Relaxed crystal structures

Li4Ni3Ti3Sb2O16 (P1), relaxed in r2SCAN+U:
{"group": "P1", "cell": {"a": 10.232, "b": 5.914, "c": 9.61, "alpha": 89.78, "beta": 90.45, "gamma": 90.15}, "sites": [["Li", "1a", 0, 0, 0], ["Li", "1a", 0.4881, 0.4883, 0.0091], ["Li", "1a", 0.0098, 0.0055, 0.5067], ["Li", "1a", 0.4863, 0.4959, 0.5007], ["Li", "1a", 0.3241, -0.001, 0.5852], ["Li", "1a", 0.8283, 0.5025, 0.5957], ["Li", "1a", 0.6544, 0.0014, 0.0914], ["Li", "1a", 0.1629, 0.4969, 0.0895], ["Ni", "1a", 0.1644, 0.0032, 0.2768], ["Ni", "1a", 0.6586, 0.5013, 0.2848], ["Ni", "1a", 0.4043, 0.2446, 0.2795], ["Ni", "1a", 0.0778, 0.2558, 0.7779], ["Ni", "1a", 0.0779, 0.7432, 0.7789], ["Ni", "1a", 0.5756, 0.2458, 0.7831], ["Ti", "1a", 0.5676, 0.7628, 0.782], ["Ti", "1a", 0.8255, 0.0108, 0.7776], ["Ti", "1a", 0.3123, 0.4937, 0.7765], ["Ti", "1a", 0.4004, 0.7595, 0.2737], ["Ti", "1a", 0.9025, 0.7524, 0.2825], ["Ti", "1a", 0.9061, 0.2583, 0.2792], ["Sb", "1a", 0.3175, 0.0108, 0.0055], ["Sb", "1a", 0.8188, 0.507, 0.0045], ["Sb", "1a", 0.6499, 0.0061, 0.506], ["Sb", "1a", 0.1544, 0.5059, 0.5047], ["O", "1a", 0.1561, -0.0005, 0.8976], ["O", "1a", 0.6526, 0.5119, 0.9013], ["O", "1a", 0.3296, -0.0166, 0.3881], ["O", "1a", 0.8361, 0.5018, 0.3882], ["O", "1a", 0.471, -0.0101, 0.1394], ["O", "1a", 0.9704, 0.5041, 0.1531], ["O", "1a", 0.5074, -0.0077, 0.6506], ["O", "1a", 0.0109, 0.4989, 0.6419], ["O", "1a", 0.6614, -0.0168, 0.8882], ["O", "1a", 0.1706, 0.4992, 0.889], ["O", "1a", 0.8218, 0.0025, 0.393], ["O", "1a", 0.3152, 0.5118, 0.3932], ["O", "1a", 0.9807, -0.0019, 0.688], ["O", "1a", 0.491, 0.5123, 0.6907], ["O", "1a", 0.9812, 0.0042, 0.1882], ["O", "1a", 0.4882, 0.5126, 0.193], ["O", "1a", 0.0678, 0.2587, 0.393], ["O", "1a", 0.0654, 0.7513, 0.3943], ["O", "1a", 0.5717, 0.7591, 0.3992], ["O", "1a", 0.5745, 0.256, 0.406], ["O", "1a", 0.2394, 0.2824, 0.641], ["O", "1a", 0.2378, 0.7198, 0.6437], ["O", "1a", 0.7283, 0.7839, 0.6507], ["O", "1a", 0.7363, 0.2163, 0.6475], ["O", "1a", 0.2474, 0.2245, 0.1427], ["O", "1a", 0.2529, 0.7719, 0.142], ["O", "1a", 0.7573, 0.7302, 0.1498], ["O", "1a", 0.7564, 0.2788, 0.1475], ["O", "1a", 0.4028, 0.256, 0.8939], ["O", "1a", 0.4055, 0.7592, 0.8896], ["O", "1a", 0.9017, 0.753, 0.899], ["O", "1a", 0.8977, 0.2542, 0.8987]]}
